Relaxed surfaces of LiSbMg2P (P3m1)

Miller indices refer to the conventional cell with roughly a = 4.3 Å, c = 6.8 Å. A slab's termination, or an adsorbate's site, needn't be the most stable one. Unless it was free, the lattice is the bulk crystal's, which may come from another functional.

A (0001) slab (4 Li, 8 Mg, 4 P and 4 Sb atoms), relaxed in r2SCAN+rVV10 with the first 8 atoms held:
20
Lattice="4.2611 0 0 0 7.3805 0 0 0 28.7456" pbc="T T F"
Mg 0 2.46 12.446
Mg 2.131 6.15 12.446
P 2.131 1.23 12.965
P 0 4.92 12.965
Li 0 0 14.373
Li 2.131 3.69 14.373
Sb 0 2.46 16.265
Sb 2.131 6.15 16.265
Li 0 7.379 7.909
Sb 0 2.54 8.998
Sb 2.131 6.067 9.036
Mg 2.131 1.216 10.436
Mg 0 4.94 10.455
Mg 2.131 1.177 17.739
Mg 0 4.997 17.832
Mg 0 2.399 19.623
Mg 2.131 6.26 20.15
P 2.131 1.322 20.217
P 0 4.85 20.343
Li 2.131 3.59 21.212

A (0001) slab (2 Li, 4 Mg, 2 P and 2 Sb atoms), relaxed in r2SCAN+rVV10 with the first 5 atoms held:
10
Lattice="4.2611 0 0 -2.1306 3.6902 0 0 0 26.8536" pbc="T T F"
Mg 0 2.46 10.554
P 2.131 1.23 11.073
Li 0 0 12.481
Sb 0 2.46 14.373
Mg 2.131 1.23 15.761
Sb 0 2.46 6.997
Mg 2.131 1.23 8.555
Mg 0 2.46 17.52
P 2.131 1.23 18.371
Li 0 0 19.189

A (10-13) slab (6 Li, 12 Mg, 6 P and 6 Sb atoms), relaxed in r2SCAN+rVV10 with the first 10 atoms held:
30
Lattice="4.2611 0 0 2.1306 13.2131 0 0 0 25.5778" pbc="T T F"
Mg 4.261 8.831 11.189
Li 2.131 10.914 12.132
Mg 4.261 3.614 12.195
P 2.131 8.084 12.296
Sb 4.261 0.795 12.374
Mg 2.131 5.74 13.203
Li 4.261 7.822 14.147
Mg 2.131 0.522 14.209
P 4.261 4.993 14.31
Sb 4.261 10.916 14.389
Mg 2.131 0.015 7.786
P 4.261 1.095 8.136
Sb 4.261 6.981 8.082
Mg 4.261 9.617 8.156
Li 4.261 3.554 8.689
Mg 2.131 12.549 9.875
Mg 2.131 6.868 10.028
P 4.261 11.199 9.998
Li 2.131 1.539 10.393
Sb 2.131 4.195 10.508
Mg 4.261 2.612 15.159
Li 2.131 4.741 15.971
Mg 2.131 10.153 16.127
P 2.131 1.855 16.403
Mg 4.261 12.513 16.853
Sb 2.131 7.416 17.043
Li 4.261 1.161 17.796
P 2.131 11.767 18.22
Sb 4.261 7.594 18.929
Mg 4.261 10.403 18.9
